Relaxed crystal structures

NaI (F-43m), relaxed in PBE:
{"group": "F-43m", "cell": {"a": 7.164}, "sites": [["Na", "4a", 0, 0, 0], ["I", "4c", 0.25, 0.25, 0.25]]}

CsF (F-43m), relaxed in PBE:
{"group": "F-43m", "cell": {"a": 6.651}, "sites": [["Cs", "4a", 0, 0, 0], ["F", "4c", 0.25, 0.25, 0.25]]}
